Relaxed structures from a DFT study of a free-standing (01-12) film of 8 cation layers cut from α (corundum, R-3c) Al2O3; indexed on a 4.8 × 4.8 × 13.0 Å cell, with 2 H2O taken up on each face per 24 Å² cell

They can include metastable forms, forms that only their symmetry keeps from distorting, and reference structures, such as a clean host or a free molecule. Many lattices were held, and may come from another functional. Learned potentials proposed many of the starting structures, and made any amorphous part.

A film (16 Al, 8 H and 28 O atoms), relaxed in r2SCAN+rVV10:
52
Lattice="4.7496 0 0 0 5.1177 0 0 0 30.5" pbc="T T F"
H 1.525 4.16 6.982
H 1.131 1.187 7.416
O 1.529 4.857 7.64
O 0.941 2.156 7.675
H 1.859 2.416 8.027
H 4.568 5.004 8.294
O 3.984 0.332 8.951
O 3.098 2.891 8.984
Al 4.703 2.113 9.311
Al 2.331 4.588 9.264
O 1.44 0.962 10.021
O 0.888 3.544 10.024
Al 2.371 2.417 10.728
Al 4.746 4.982 10.784
O 4.016 1.634 11.095
O 3.094 4.218 11.106
O 1.643 2.505 12.438
O 0.728 5.065 12.461
Al 4.747 1.74 12.805
Al 2.377 4.295 12.801
O 3.294 0.624 13.515
O 3.829 3.181 13.511
Al 2.373 2.067 14.22
Al 0.001 4.625 14.223
O 0.727 1.299 14.577
O 1.648 3.854 14.576
O 3.102 2.153 15.923
O 4.023 4.708 15.922
Al 0 1.382 16.276
Al 2.376 3.94 16.28
O 1.456 0.266 16.985
O 0.921 2.826 16.988
Al 2.373 1.712 17.699
Al 0.003 4.267 17.695
O 4.022 0.942 18.038
O 3.107 3.502 18.061
O 1.656 1.788 19.393
O 0.734 4.372 19.405
Al 0.004 1.025 19.716
Al 2.379 3.589 19.772
O 3.862 2.462 20.475
O 3.31 5.044 20.479
Al 2.418 1.418 21.236
Al 0.047 3.893 21.189
O 0.766 0.557 21.549
O 1.652 3.115 21.516
H 0.181 1.002 22.205
H 2.89 3.589 22.472
O 3.809 3.85 22.825
O 3.221 1.149 22.86
H 3.619 4.819 23.084
H 3.224 1.846 23.518

A film (16 Al, 8 H and 28 O atoms), relaxed in r2SCAN+rVV10:
52
Lattice="4.7496 0 0 0 5.1177 0 0 0 30.4" pbc="T T F"
H 1.524 4.161 6.978
H 1.13 1.187 7.412
O 1.528 4.858 7.635
O 0.94 2.156 7.671
H 1.858 2.417 8.023
H 4.567 5.004 8.29
O 3.983 0.332 8.947
O 3.097 2.892 8.979
Al 4.702 2.113 9.307
Al 2.33 4.588 9.259
O 1.439 0.962 10.016
O 0.887 3.545 10.02
Al 2.37 2.417 10.723
Al 4.745 4.982 10.779
O 4.015 1.634 11.09
O 3.093 4.218 11.102
O 1.642 2.505 12.434
O 0.727 5.065 12.457
Al 4.746 1.739 12.801
Al 2.376 4.294 12.796
O 3.294 0.623 13.51
O 3.828 3.18 13.507
Al 2.373 2.066 14.216
Al 0 4.624 14.219
O 0.726 1.299 14.573
O 1.647 3.853 14.572
O 3.102 2.153 15.919
O 4.022 4.708 15.918
Al 0 1.383 16.272
Al 2.376 3.94 16.276
O 1.455 0.267 16.979
O 0.921 2.826 16.986
Al 2.373 1.712 17.696
Al 0.002 4.269 17.689
O 4.021 0.941 18.036
O 3.106 3.503 18.057
O 1.659 1.786 19.392
O 0.736 4.378 19.396
Al 0.009 1.028 19.713
Al 2.379 3.587 19.768
O 3.864 2.459 20.461
O 3.32 5.035 20.494
Al 2.424 1.427 21.25
Al 0.049 3.904 21.172
O 1.65 3.132 21.501
O 0.778 0.555 21.567
H 0.15 0.97 22.215
H 2.876 3.731 22.449
O 3.824 3.759 22.821
O 3.298 1.333 22.859
H 3.832 2.806 23.148
H 3.217 0.561 23.422

A film (16 Al, 8 H and 28 O atoms), relaxed in r2SCAN+rVV10:
52
Lattice="4.7496 0 0 0 5.1177 0 0 0 30" pbc="T T F"
H 1.051 1.355 6.981
H 1.321 3.913 6.981
O 0.888 2.213 7.409
O 1.483 4.772 7.409
H 2.481 2.455 8.025
H 4.641 5.014 8.025
O 4.007 0.289 8.704
O 3.115 2.848 8.704
Al 0.063 2.061 8.984
Al 2.309 4.62 8.984
O 1.466 0.957 9.789
O 0.906 3.516 9.789
Al 2.378 2.4 10.519
Al 4.744 4.959 10.519
O 4.022 1.615 10.835
O 3.099 4.174 10.835
O 1.643 2.486 12.205
O 0.729 5.045 12.205
Al 4.744 1.718 12.547
Al 2.378 4.277 12.547
O 3.293 0.604 13.258
O 3.828 3.162 13.258
Al 2.371 2.047 13.973
Al 0.001 4.606 13.973
O 0.724 1.279 14.328
O 1.648 3.838 14.328
O 3.099 2.131 15.672
O 4.023 4.69 15.672
Al 4.746 1.362 16.028
Al 2.376 3.921 16.028
O 1.454 0.247 16.743
O 0.919 2.806 16.743
Al 2.369 1.692 17.454
Al 0.004 4.251 17.454
O 4.018 0.924 17.795
O 3.104 3.483 17.795
O 1.648 1.795 19.166
O 0.725 4.354 19.166
Al 0.004 1.011 19.481
Al 2.369 3.569 19.481
O 3.842 2.454 20.211
O 3.281 5.013 20.211
Al 2.438 1.35 21.016
Al 4.685 3.909 21.016
O 0.741 0.563 21.296
O 1.632 3.121 21.296
H 0.107 0.955 21.975
H 2.266 3.514 21.975
O 3.264 1.196 22.591
O 3.859 3.755 22.591
H 3.427 2.055 23.019
H 3.697 4.614 23.019
